Relaxed crystal structures

Ti3ON (R-3), relaxed in r2SCAN:
{"group": "R-3", "cell": {"a": 5.161, "c": 14.473}, "sites": [["Ti", "18f", 0.0042, 0.3411, 0.4188], ["O", "6c", 0, 0, 0.3401], ["N", "6c", 0, 0, 0.1614]]}

Ti3ON (Imm2), no spin, relaxed in r2SCAN:
{"group": "Imm2", "cell": {"a": 2.958, "b": 4.2, "c": 9.015}, "sites": [["Ti", "2b", 0, 0.5, 0], ["Ti", "2b", 0, 0.5, 0.3159], ["Ti", "2b", 0, 0.5, 0.6607], ["O", "2a", 0, 0, 0.3299], ["N", "2a", 0, 0, 0.6583]]}

V3ON (R-3), relaxed in r2SCAN:
{"group": "R-3", "cell": {"a": 4.824, "c": 14.794}, "sites": [["V", "18f", -0.0001, 0.3388, 0.4192], ["O", "6c", 0, 0, 0.34], ["N", "6c", 0, 0, 0.1628]]}

TlPbO3 (R-3), relaxed in r2SCAN:
{"group": "R-3", "cell": {"a": 5.887, "c": 15.165}, "sites": [["Tl", "6c", 0, 0, 0.3605], ["Pb", "6c", 0, 0, 0.1386], ["O", "18f", 0.2864, -0.0062, 0.25]]}

Sc3ON (R-3), relaxed in r2SCAN:
{"group": "R-3", "cell": {"a": 5.48, "c": 15.844}, "sites": [["Sc", "18f", 0.0075, 0.343, 0.4192], ["O", "6c", 0, 0, 0.3376], ["N", "6c", 0, 0, 0.1634]]}

Nb3BN (R-3), relaxed in r2SCAN:
{"group": "R-3", "cell": {"a": 5.5, "c": 15.123}, "sites": [["Nb", "18f", 0.0058, 0.3448, 0.4184], ["B", "6c", 0, 0, 0.342], ["N", "6c", 0, 0, 0.1603]]}

Ga4Al (R-3), relaxed in r2SCAN:
{"group": "R-3", "cell": {"a": 7.302, "c": 12.324}, "sites": [["Ga", "18f", 0.3284, 0.0271, 0.2666], ["Ga", "6c", 0, 0, 0.1529], ["Al", "6c", 0, 0, 0.3893]]}

TaNbN3 (R-3), relaxed in r2SCAN:
{"group": "R-3", "cell": {"a": 5.267, "c": 14.408}, "sites": [["Nb", "6c", 0, 0, 0.3544], ["Ta", "6c", 0, 0, 0.1467], ["N", "18f", 0.3095, 0.0025, 0.2493]]}

HfWN3 (R-3), relaxed in PBEsol:
{"group": "R-3", "cell": {"a": 5.268, "c": 14.423}, "sites": [["Hf", "6c", 0, 0, 0.3539], ["W", "6c", 0, 0, 0.1449], ["N", "18f", 0.3175, 0.0191, 0.2474]]}

MgNbO3 (R-3), relaxed in r2SCAN:
{"group": "R-3", "cell": {"a": 5.136, "c": 14.516}, "sites": [["Mg", "6c", 0, 0, 0.3526], ["Nb", "6c", 0, 0, 0.1506], ["O", "18f", 0.3095, 0.0038, 0.2494]]}
